Relaxed structures: Pm-3n Cr3Si(111) on R-3 CaSnO3(0001)

3 cells of Cr3Si(111) on 4 of CaSnO3(0001), with [11-2] along [1-210]; the film is strained by +0.6% and +0.6% in the plane and −0.2% along its normal. The learned potential PET-MAD placed the film on the substrate, for up to three pairs of terminations. DFT then relaxed up to 6 Å on each side of the interface, with the rest of the substrate held and the rest of the film rigid, and the same atoms of each slab alone.

The interface (32 Ca, 81 Cr, 96 O, 27 Si and 32 Sn atoms), relaxed in r2SCAN+rVV10:
268
Lattice="11.0071 0 0 -5.5036 9.5325 0 0 0 44.8" pbc="T T F"
Ca 0.001 -0.001 7.101
Ca 5.504 -0.001 7.101
Ca -2.751 4.766 7.101
Ca 2.753 4.766 7.101
O 3.435 0.041 7.769
O 8.938 0.041 7.769
O 1.07 1.768 7.771
O 6.574 1.768 7.771
O 3.75 2.955 7.771
O 9.254 2.955 7.771
O 0.683 4.807 7.769
O 6.187 4.807 7.769
O -1.681 6.534 7.771
O 3.822 6.534 7.771
O 0.999 7.722 7.771
O 6.502 7.722 7.771
Sn 0.001 3.176 8.793
Sn 5.505 3.176 8.793
Sn -2.751 7.942 8.793
Sn 2.753 7.942 8.793
Sn 2.752 1.588 9.007
Sn 8.256 1.588 9.007
Sn 0.001 6.354 9.007
Sn 5.504 6.354 9.007
O -0.977 1.83 10.077
O 4.527 1.83 10.077
O 1.655 3.001 10.079
O 7.159 3.001 10.079
O -0.673 4.697 10.08
O 4.83 4.697 10.08
O -3.729 6.596 10.077
O 1.775 6.596 10.077
O -1.096 7.768 10.079
O 4.407 7.768 10.079
O -3.425 9.463 10.08
O 2.079 9.463 10.08
Ca -2.751 4.765 11.028
Ca 2.753 4.765 11.028
Ca -5.502 9.531 11.028
Ca 0.001 9.531 11.028
Ca 0 3.178 11.906
Ca 5.504 3.178 11.906
Ca -2.752 7.944 11.906
Ca 2.752 7.944 11.906
O 3.876 0.171 12.843
O 9.379 0.171 12.843
O 0.962 1.324 12.843
O 6.465 1.324 12.843
O 3.418 3.271 12.843
O 8.921 3.271 12.843
O 1.124 4.937 12.843
O 6.628 4.937 12.843
O -1.79 6.091 12.843
O 3.713 6.091 12.843
O 0.666 8.037 12.843
O 6.17 8.037 12.843
Sn 2.752 1.589 13.816
Sn 8.255 1.589 13.816
Sn 0 6.355 13.816
Sn 5.504 6.355 13.816
Sn 0 0 14.197
Sn 5.504 0 14.197
Sn -2.752 4.766 14.197
Sn 2.752 4.766 14.197
O 1.79 0.264 15.17
O 7.294 0.264 15.17
O 4.379 1.418 15.17
O 9.883 1.418 15.17
O 2.086 3.084 15.17
O 7.589 3.084 15.17
O -0.962 5.031 15.17
O 4.542 5.031 15.17
O 1.628 6.184 15.17
O 7.131 6.184 15.17
O -0.666 7.85 15.17
O 4.837 7.85 15.17
Ca 0 3.178 16.107
Ca 5.504 3.178 16.107
Ca -2.752 7.944 16.107
Ca 2.752 7.944 16.107
Ca 2.752 1.589 16.991
Ca 8.255 1.589 16.991
Ca 0 6.355 16.991
Ca 5.504 6.355 16.991
O 0.666 1.683 17.928
O 6.17 1.683 17.928
O -1.628 3.348 17.928
O 3.876 3.348 17.928
O 0.962 4.502 17.928
O 6.465 4.502 17.928
O -2.086 6.449 17.928
O 3.418 6.449 17.928
O -4.38 8.114 17.928
O 1.124 8.114 17.928
O -1.79 9.268 17.928
O 3.713 9.268 17.928
Sn 0 0 18.901
Sn 5.504 0 18.901
Sn -2.752 4.766 18.901
Sn 2.752 4.766 18.901
Sn 0 3.178 19.282
Sn 5.504 3.178 19.282
Sn -2.752 7.944 19.282
Sn 2.752 7.944 19.282
O -0.666 1.495 20.255
O 4.838 1.495 20.255
O 1.79 3.442 20.255
O 7.294 3.442 20.255
O -1.124 4.596 20.255
O 4.379 4.596 20.255
O -3.418 6.261 20.255
O 2.086 6.261 20.255
O -0.962 8.208 20.255
O 4.542 8.208 20.255
O -3.876 9.362 20.255
O 1.628 9.362 20.255
Ca 2.735 1.602 21.204
Ca 8.257 1.589 21.203
Ca 5.5 6.335 21.2
Ca 0.02 6.364 21.211
Ca 2.747 4.764 21.931
Ca 5.371 0.003 22.08
Ca -2.686 4.883 22.087
Ca -5.434 9.417 22.085
O 9.075 0.22 23.016
O 6.659 1.564 23.027
O 9.042 2.986 23.018
O 2.748 2.89 23.077
O 1.128 5.704 23.083
O 4.375 5.694 23.07
O 3.289 0.079 23.178
O -1.574 6.643 23.188
O 6.545 7.571 23.175
O 0.644 1.249 23.716
O 6.851 4.697 23.716
O 0.768 8.343 23.697
Sn 5.449 3.086 23.89
Sn -0.048 3.274 23.895
Sn 2.862 7.943 23.874
Sn 8.264 1.595 24.299
Sn -2.745 7.943 24.3
Sn 2.534 1.49 24.509
Sn 5.688 6.216 24.499
Sn 0.028 6.597 24.519
Ca 2.75 4.757 24.83
Ca 5.991 0.05 25.582
Ca 10.737 0.394 25.617
O 4.285 1.501 25.564
O -1.319 2.412 25.587
O 6.835 2.417 25.584
Ca 8.04 4.341 25.627
O -0.85 5.075 25.566
O -3.557 6.534 25.649
O 4.804 7.724 25.563
O -3.592 9.312 25.645
O 2.754 9.475 25.578
O -1.122 7.991 25.654
O 1.932 2.913 25.82
O 4.759 4.979 25.818
O 1.57 6.392 25.819
Si 4.368 1.69 27.229
Si -0.698 4.903 27.228
Si 4.558 7.681 27.221
Cr 8.213 0.023 27.602
Cr 9.635 2.328 27.609
Cr 6.93 2.401 27.609
Cr 2.329 3.305 27.607
Cr 4.231 5.126 27.596
Cr 1.698 5.853 27.6
Cr -3.282 6.699 27.58
Cr -1.352 8.325 27.628
Cr -3.644 8.865 27.559
Si 0.876 1.537 28.384
Si 6.467 4.715 28.401
Si 0.931 8.005 28.392
Cr 5.998 0.877 28.808
Cr -2.225 3.901 28.809
Cr 4.502 9.502 28.803
Cr 4.487 3.22 28.932
Cr 0.555 4.023 28.93
Cr -1.019 6.423 28.934
Cr 3.208 7.037 28.946
Cr 3.234 0.682 28.964
Cr 6.016 7.191 28.966
Si 8.258 1.583 29.568
Si 2.753 4.761 29.644
Si -2.747 7.937 29.701
Cr -0.471 2.379 30.217
Cr 2.291 2.378 30.225
Cr 6.424 3.15 30.226
Cr -3.205 5.573 30.239
Cr 5.038 5.556 30.241
Cr 0.911 6.352 30.217
Cr 2.31 8.744 30.224
Cr -4.575 9.5 30.229
Cr -0.464 8.737 30.252
Si 4.587 1.581 30.825
Si -0.919 4.767 30.816
Si 4.579 7.944 30.835
Cr 2.737 0.015 31.543
Cr 6.869 0.788 31.505
Cr 9.633 0.786 31.503
Cr 8.259 3.181 31.506
Cr 4.131 3.949 31.541
Cr 1.36 3.965 31.535
Cr 2.76 6.359 31.541
Cr 6.866 7.121 31.541
Cr -1.35 7.15 31.539
Si 0.907 1.585 32.155
Si 6.42 4.749 32.16
Si 0.927 7.94 32.16
Cr 3.208 2.377 32.803
Cr 5.962 2.379 32.804
Cr -0.918 3.17 32.803
Cr -2.295 5.555 32.803
Cr 0.459 5.556 32.804
Cr 4.586 6.347 32.803
Cr 3.208 8.732 32.803
Cr 5.962 8.734 32.804
Cr -0.918 9.525 32.803
Si 8.255 1.581 33.427
Si 2.751 4.759 33.427
Si -2.752 7.936 33.427
Cr 6.429 0.016 34.075
Cr 2.307 0.767 34.078
Cr 10.523 0.784 34.077
Cr 0.926 3.194 34.075
Cr 7.811 3.944 34.078
Cr 5.019 3.962 34.077
Cr 6.429 6.371 34.075
Cr -0.484 7.139 34.077
Cr 2.307 7.122 34.078
Si 4.587 1.58 34.749
Si -0.917 4.758 34.749
Si 4.587 7.935 34.749
Cr 8.245 0.013 35.365
Cr 6.901 2.376 35.364
Cr 9.619 2.356 35.365
Cr 2.741 3.191 35.365
Cr 4.116 5.534 35.365
Cr 1.398 5.553 35.364
Cr -2.762 6.368 35.365
Cr -4.106 8.731 35.364
Cr -1.388 8.711 35.365
Si 0.918 1.582 35.867
Si 6.421 4.76 35.867
Si 0.918 7.937 35.867
Cr 5.902 0.676 36.731
Cr 3.147 0.898 36.729
Cr 4.712 3.172 36.728
Cr 0.398 3.854 36.731
Cr 8.651 4.076 36.729
Cr -0.791 6.349 36.728
Cr 5.902 7.031 36.731
Cr 3.147 7.253 36.729
Cr 4.712 9.527 36.728
Si 8.256 1.583 37.298
Si 2.753 4.761 37.298
Si -2.751 7.938 37.298
Cr 0.929 0.055 37.753
Cr -0.412 2.335 37.755
Cr 2.236 2.361 37.754
Cr 6.432 3.232 37.753
Cr 5.091 5.512 37.755
Cr 7.739 5.538 37.754
Cr 0.928 6.41 37.753
Cr -0.412 8.69 37.755
Cr 2.236 8.716 37.754

The strained slab of Pm-3n Cr3Si(111) alone (81 Cr and 27 Si atoms), relaxed in r2SCAN+rVV10:
108
Lattice="11.0071 0 0 -5.5036 9.5325 0 0 0 24" pbc="T T F"
Si 4.579 1.591 6.647
Si -0.924 4.769 6.647
Si 4.579 7.946 6.647
Cr 8.201 0.025 7.374
Cr 9.638 2.323 7.378
Cr 6.925 2.417 7.379
Cr 2.697 3.202 7.374
Cr 4.134 5.5 7.378
Cr 1.421 5.594 7.379
Cr -2.806 6.38 7.374
Cr -1.369 8.678 7.378
Cr -4.082 8.772 7.379
Si 0.916 1.588 7.955
Si 6.419 4.766 7.955
Si 0.916 7.943 7.955
Cr 9.98 0.012 8.484
Cr 3.252 0.69 8.481
Cr 6.026 0.878 8.477
Cr 4.476 3.189 8.484
Cr 8.755 3.868 8.481
Cr 0.523 4.056 8.477
Cr -1.027 6.367 8.484
Cr 3.252 7.045 8.481
Cr 6.026 7.233 8.477
Si 8.253 1.587 9.256
Si 2.749 4.764 9.256
Si -2.755 7.942 9.256
Cr 0.925 0.011 9.861
Cr -0.455 2.367 9.863
Cr 2.274 2.384 9.861
Cr 6.429 3.188 9.861
Cr 5.048 5.545 9.863
Cr 7.778 5.561 9.861
Cr 0.925 6.365 9.861
Cr -0.455 8.722 9.863
Cr 2.274 8.739 9.861
Si 4.583 1.587 10.436
Si -0.92 4.765 10.435
Si 4.583 7.942 10.436
Cr 2.742 0.017 11.12
Cr 6.863 0.775 11.116
Cr 9.649 0.792 11.119
Cr 8.246 3.195 11.12
Cr 1.36 3.953 11.116
Cr 4.146 3.969 11.119
Cr 2.743 6.372 11.12
Cr -1.358 7.146 11.119
Cr 6.863 7.13 11.116
Si 0.916 1.586 11.796
Si 6.419 4.764 11.796
Si 0.915 7.941 11.796
Cr 3.207 2.382 12.418
Cr 5.961 2.383 12.419
Cr -0.919 3.174 12.418
Cr -2.296 5.559 12.418
Cr 0.458 5.561 12.419
Cr 4.585 6.351 12.418
Cr -5.046 8.738 12.419
Cr 3.207 8.737 12.418
Cr -0.919 9.529 12.418
Si 8.254 1.585 13.042
Si 2.75 4.763 13.042
Si -2.753 7.941 13.042
Cr 6.428 0.02 13.69
Cr 2.306 0.771 13.692
Cr 10.522 0.789 13.692
Cr 0.925 3.198 13.69
Cr 7.809 3.948 13.692
Cr 5.018 3.966 13.692
Cr 6.428 6.375 13.69
Cr -0.485 7.144 13.692
Cr 2.306 7.126 13.692
Si 4.585 1.584 14.364
Si -0.918 4.762 14.364
Si 4.585 7.939 14.364
Cr 8.244 0.017 14.98
Cr 6.9 2.38 14.979
Cr 9.618 2.36 14.98
Cr 2.74 3.195 14.98
Cr 4.115 5.538 14.98
Cr 1.397 5.558 14.979
Cr -2.763 6.372 14.98
Cr -4.107 8.735 14.979
Cr -1.389 8.715 14.98
Si 0.917 1.587 15.482
Si 6.42 4.764 15.482
Si 0.917 7.942 15.482
Cr 5.901 0.681 16.346
Cr 3.146 0.902 16.344
Cr 4.711 3.176 16.343
Cr 0.397 3.858 16.346
Cr 8.649 4.08 16.344
Cr -0.792 6.354 16.343
Cr 5.901 7.036 16.346
Cr 3.146 7.257 16.344
Cr 4.711 9.531 16.343
Si 8.255 1.587 16.913
Si 2.752 4.765 16.913
Si -2.752 7.942 16.913
Cr 0.927 0.059 17.367
Cr -0.413 2.339 17.37
Cr 2.234 2.365 17.368
Cr 6.431 3.237 17.367
Cr 5.09 5.516 17.37
Cr 7.738 5.543 17.368
Cr 0.927 6.414 17.367
Cr -0.413 8.694 17.37
Cr 2.234 8.72 17.368

The interface (32 Ca, 81 Cr, 96 O, 27 Si and 32 Sn atoms), relaxed in r2SCAN+rVV10:
268
Lattice="11.0071 0 0 -5.5036 9.5325 0 0 0 44.8" pbc="T T F"
Ca 0.001 -0.001 6.755
Ca 5.504 -0.001 6.755
Ca -2.751 4.766 6.755
Ca 2.753 4.766 6.755
O 3.435 0.041 7.423
O 8.938 0.041 7.423
O 1.07 1.768 7.425
O 6.574 1.768 7.425
O 3.75 2.955 7.425
O 9.254 2.955 7.425
O 0.683 4.807 7.423
O 6.187 4.807 7.423
O -1.681 6.534 7.425
O 3.822 6.534 7.425
O 0.999 7.722 7.425
O 6.502 7.722 7.425
Sn 0.001 3.176 8.447
Sn 5.505 3.176 8.447
Sn -2.751 7.942 8.447
Sn 2.753 7.942 8.447
Sn 2.752 1.588 8.661
Sn 8.256 1.588 8.661
Sn 0.001 6.354 8.661
Sn 5.504 6.354 8.661
O -0.977 1.83 9.731
O 4.527 1.83 9.731
O 1.655 3.001 9.733
O 7.159 3.001 9.733
O -0.673 4.697 9.734
O 4.83 4.697 9.734
O -3.729 6.596 9.731
O 1.775 6.596 9.731
O -1.096 7.768 9.733
O 4.407 7.768 9.733
O -3.425 9.463 9.734
O 2.079 9.463 9.734
Ca -2.751 4.765 10.682
Ca 2.753 4.765 10.682
Ca -5.502 9.531 10.682
Ca 0.001 9.531 10.682
Ca 0 3.178 11.56
Ca 5.504 3.178 11.56
Ca -2.752 7.944 11.56
Ca 2.752 7.944 11.56
O 3.876 0.171 12.497
O 9.379 0.171 12.497
O 0.962 1.324 12.497
O 6.465 1.324 12.497
O 3.418 3.271 12.497
O 8.921 3.271 12.497
O 1.124 4.937 12.497
O 6.628 4.937 12.497
O -1.79 6.091 12.497
O 3.713 6.091 12.497
O 0.666 8.037 12.497
O 6.17 8.037 12.497
Sn 2.752 1.589 13.47
Sn 8.255 1.589 13.47
Sn 0 6.355 13.47
Sn 5.504 6.355 13.47
Sn 0 0 13.851
Sn 5.504 0 13.851
Sn -2.752 4.766 13.851
Sn 2.752 4.766 13.851
O 1.79 0.264 14.824
O 7.294 0.264 14.824
O 4.379 1.418 14.824
O 9.883 1.418 14.824
O 2.086 3.084 14.824
O 7.589 3.084 14.824
O -0.962 5.031 14.824
O 4.542 5.031 14.824
O 1.628 6.184 14.824
O 7.131 6.184 14.824
O -0.666 7.85 14.824
O 4.837 7.85 14.824
Ca 0 3.178 15.761
Ca 5.504 3.178 15.761
Ca -2.752 7.944 15.761
Ca 2.752 7.944 15.761
Ca 2.752 1.589 16.644
Ca 8.255 1.589 16.644
Ca 0 6.355 16.644
Ca 5.504 6.355 16.644
O 0.666 1.683 17.582
O 6.17 1.683 17.582
O -1.628 3.348 17.582
O 3.876 3.348 17.582
O 0.962 4.502 17.582
O 6.465 4.502 17.582
O -2.086 6.449 17.582
O 3.418 6.449 17.582
O -4.38 8.114 17.582
O 1.124 8.114 17.582
O -1.79 9.268 17.582
O 3.713 9.268 17.582
Sn 0 0 18.555
Sn 5.504 0 18.555
Sn -2.752 4.766 18.555
Sn 2.752 4.766 18.555
Sn 0 3.178 18.935
Sn 5.504 3.178 18.935
Sn -2.752 7.944 18.935
Sn 2.752 7.944 18.935
O -0.666 1.495 19.909
O 4.838 1.495 19.909
O 1.79 3.442 19.909
O 7.294 3.442 19.909
O -1.124 4.596 19.909
O 4.379 4.596 19.909
O -3.418 6.261 19.909
O 2.086 6.261 19.909
O -0.962 8.208 19.909
O 4.542 8.208 19.909
O -3.876 9.362 19.909
O 1.628 9.362 19.909
Ca 2.754 1.589 20.784
Ca 8.264 1.55 20.87
Ca 0.03 6.381 20.878
Ca 5.468 6.369 20.877
Ca 8.255 4.762 21.545
Ca 0.158 0.117 21.753
Ca 5.328 0.078 21.752
Ca 2.775 4.575 21.75
O 3.151 0.038 22.644
O 9.152 0.349 22.634
O 1.207 2.027 22.645
O 3.912 2.723 22.655
O 3.986 6.189 22.652
O 0.617 7.754 22.651
O 6.67 1.553 22.937
O -1.789 3.218 22.873
O 6.441 4.706 22.884
O 0.815 5.004 22.911
O -1.892 6.37 22.871
O 6.276 7.736 22.91
Sn 2.756 7.945 23.339
Sn -2.914 7.997 23.844
Sn 5.551 3.007 23.871
Sn 0.136 3.302 23.858
Sn 2.752 1.604 23.998
Sn 8.458 1.659 24.073
Sn 5.475 6.159 24.084
Sn -0.158 6.474 24.081
Ca -2.75 4.787 24.457
O -0.732 1.871 24.899
O 4.771 4.474 24.923
O -1.254 7.942 24.902
O 1.859 0.093 25.076
O 4.489 1.528 25.087
O 1.921 3.143 25.077
O 7.22 2.955 25.152
O -0.653 4.729 25.153
O -3.796 6.611 25.163
O 8.206 0.146 25.395
Ca 2.771 5.257 25.413
O 1.275 7.019 25.394
O 4.285 7.139 25.393
Ca 0.422 9.279 25.404
Ca 5.094 9.311 25.463
Cr 2.045 0.494 27.025
Cr 7.46 3.704 27.036
Cr 4.002 1.334 27.054
Cr 2.249 2.92 27.133
Cr -1.418 4.332 27.076
Cr -3.277 6.171 27.119
Cr 8.199 0.092 27.324
Cr 1.271 7.059 27.32
Cr 4.221 7.142 27.325
Si 6.35 1.599 27.899
Si 0.89 4.74 27.909
Si -4.595 8.011 27.937
Cr 0.474 2.252 28.434
Cr 8.77 2.395 28.416
Cr 4.405 3.253 28.448
Cr 5.975 5.515 28.38
Cr 3.253 5.643 28.432
Cr -1 6.402 28.377
Cr 0.499 8.631 28.431
Cr -2.188 8.794 28.457
Cr 4.431 9.52 28.465
Si -2.758 4.777 29.15
Si 2.731 1.589 29.189
Si 2.722 7.923 29.165
Cr 6.367 3.197 29.707
Cr -0.471 3.926 29.725
Cr -3.209 7.172 29.747
Cr 0.917 0.013 29.777
Cr 5.01 0.809 29.765
Cr 7.771 0.817 29.779
Cr 2.256 3.963 29.779
Cr 0.852 6.334 29.776
Cr 5.049 7.122 29.778
Si 10.069 1.587 30.38
Si 4.568 4.767 30.37
Si -0.934 7.936 30.378
Cr 1.35 2.398 31.049
Cr 8.224 3.171 31.037
Cr -1.393 5.557 31.045
Cr 6.852 5.561 31.042
Cr 2.72 6.327 31.038
Cr 4.123 8.741 31.045
Cr 1.336 8.755 31.036
Cr 4.123 2.376 31.051
Cr -2.782 9.516 31.056
Si 6.401 1.601 31.697
Si 0.88 4.76 31.706
Si 6.401 7.935 31.706
Cr 0.428 0.788 32.328
Cr 8.697 0.786 32.319
Cr -0.952 3.173 32.309
Cr 3.189 3.978 32.324
Cr 5.936 3.977 32.308
Cr 4.554 6.349 32.321
Cr -2.31 7.139 32.311
Cr 0.431 7.153 32.319
Cr -0.935 9.528 32.325
Si 2.728 1.587 32.96
Si 8.232 4.764 32.96
Si 2.728 7.942 32.96
Cr 5.001 2.378 33.621
Cr 7.78 2.399 33.622
Cr 0.904 3.159 33.62
Cr -0.502 5.556 33.621
Cr 2.276 5.577 33.622
Cr 6.408 6.337 33.62
Cr 5.001 8.733 33.621
Cr -3.227 8.754 33.622
Cr 0.904 9.514 33.62
Si 10.066 1.587 34.291
Si 4.563 4.764 34.291
Si -0.941 7.942 34.291
Cr 1.371 0.783 34.881
Cr 4.1 0.811 34.882
Cr 2.712 3.162 34.882
Cr -1.403 3.988 34.882
Cr 6.874 3.961 34.881
Cr -2.792 6.34 34.882
Cr 1.371 7.138 34.881
Cr 4.1 7.166 34.882
Cr 2.712 9.517 34.882
Si 6.396 1.586 35.467
Si 0.893 4.764 35.467
Si 6.396 7.941 35.467
Cr 8.63 2.3 36.255
Cr 0.394 2.471 36.256
Cr 4.66 3.164 36.255
Cr 3.127 5.478 36.255
Cr 5.898 5.648 36.256
Cr -0.843 6.342 36.255
Cr -2.377 8.655 36.255
Cr 0.394 8.826 36.256
Cr 4.66 9.519 36.255
Si 2.728 1.587 36.768
Si 8.232 4.764 36.768
Si 2.728 7.942 36.768
Cr 5.043 0.789 37.355
Cr 7.763 0.81 37.354
Cr 6.385 3.153 37.354
Cr -0.46 3.967 37.355
Cr 2.259 3.988 37.354
Cr 0.881 6.331 37.354
Cr 5.043 7.144 37.355
Cr -3.245 7.165 37.354
Cr -4.622 9.508 37.354
Si 10.063 1.586 38.123
Si 4.56 4.764 38.123
Si -0.944 7.941 38.123

The strained slab of Pm-3n Cr3Si(111) alone (81 Cr and 27 Si atoms), relaxed in r2SCAN+rVV10:
108
Lattice="11.0071 0 0 -5.5036 9.5325 0 0 0 24" pbc="T T F"
Cr 1.426 0.77 6.603
Cr 4.109 0.859 6.602
Cr 2.689 3.144 6.604
Cr 6.929 3.947 6.603
Cr -1.394 4.036 6.602
Cr -2.815 6.321 6.604
Cr 1.426 7.125 6.603
Cr 4.109 7.214 6.602
Cr 2.689 9.499 6.604
Si 6.407 1.589 7.043
Si 0.904 4.767 7.043
Si 6.407 7.944 7.043
Cr 0.503 2.288 7.618
Cr 8.754 2.48 7.616
Cr 4.459 3.175 7.616
Cr 6.007 5.465 7.618
Cr 3.251 5.657 7.616
Cr -1.044 6.353 7.616
Cr 0.503 8.643 7.618
Cr -2.253 8.834 7.616
Cr 4.46 9.53 7.616
Si 2.739 1.588 8.473
Si 8.243 4.766 8.473
Si 2.739 7.943 8.473
Cr 5.06 0.807 9.016
Cr 7.755 0.811 9.014
Cr 6.409 3.144 9.014
Cr -0.444 3.985 9.016
Cr 2.251 3.989 9.014
Cr 0.905 6.322 9.014
Cr -3.252 7.166 9.014
Cr 5.06 7.162 9.016
Cr -4.598 9.499 9.014
Si 10.075 1.588 9.581
Si 4.571 4.766 9.581
Si -0.932 7.943 9.581
Cr 1.348 2.408 10.288
Cr 4.142 2.383 10.289
Cr 8.225 3.153 10.287
Cr -1.362 5.561 10.289
Cr 6.852 5.585 10.288
Cr 2.722 6.331 10.287
Cr 4.142 8.738 10.289
Cr 1.348 8.763 10.288
Cr -2.782 9.508 10.287
Si 6.406 1.588 10.971
Si 0.903 4.765 10.971
Si 6.406 7.943 10.971
Cr 0.43 0.806 11.567
Cr 8.716 0.799 11.566
Cr -0.934 3.158 11.567
Cr 3.213 3.977 11.565
Cr 5.933 3.984 11.567
Cr 4.569 6.336 11.567
Cr -2.291 7.154 11.566
Cr 0.43 7.161 11.567
Cr -0.934 9.513 11.567
Si 2.739 1.589 12.209
Si 8.242 4.766 12.209
Si 2.739 7.944 12.209
Cr 5.012 2.38 12.869
Cr 7.79 2.401 12.87
Cr 0.915 3.161 12.869
Cr -0.492 5.557 12.869
Cr 2.287 5.579 12.87
Cr 6.418 6.338 12.869
Cr 5.012 8.735 12.869
Cr -3.217 8.756 12.87
Cr 0.915 9.516 12.869
Si 10.077 1.589 13.54
Si 4.573 4.766 13.54
Si -0.93 7.944 13.54
Cr 1.381 0.785 14.129
Cr 4.111 0.813 14.131
Cr 2.722 3.164 14.13
Cr -1.393 3.99 14.131
Cr 6.885 3.962 14.129
Cr -2.781 6.341 14.13
Cr 1.381 7.14 14.129
Cr 4.111 7.168 14.131
Cr 2.722 9.519 14.13
Si 6.407 1.588 14.715
Si 0.903 4.766 14.715
Si 6.407 7.943 14.715
Cr 8.641 2.302 15.503
Cr 0.405 2.473 15.505
Cr 4.671 3.166 15.503
Cr 3.137 5.479 15.503
Cr 5.908 5.65 15.505
Cr -0.833 6.343 15.503
Cr -2.367 8.657 15.503
Cr 0.405 8.828 15.505
Cr 4.671 9.521 15.503
Si 2.739 1.589 16.017
Si 8.242 4.766 16.017
Si 2.739 7.944 16.017
Cr 5.054 0.791 16.604
Cr 7.773 0.812 16.603
Cr 6.395 3.155 16.603
Cr -0.45 3.968 16.604
Cr 2.269 3.99 16.603
Cr 0.892 6.332 16.603
Cr 5.053 7.146 16.604
Cr -3.234 7.167 16.603
Cr -4.612 9.51 16.603
Si 10.074 1.588 17.372
Si 4.57 4.765 17.372
Si -0.934 7.943 17.372
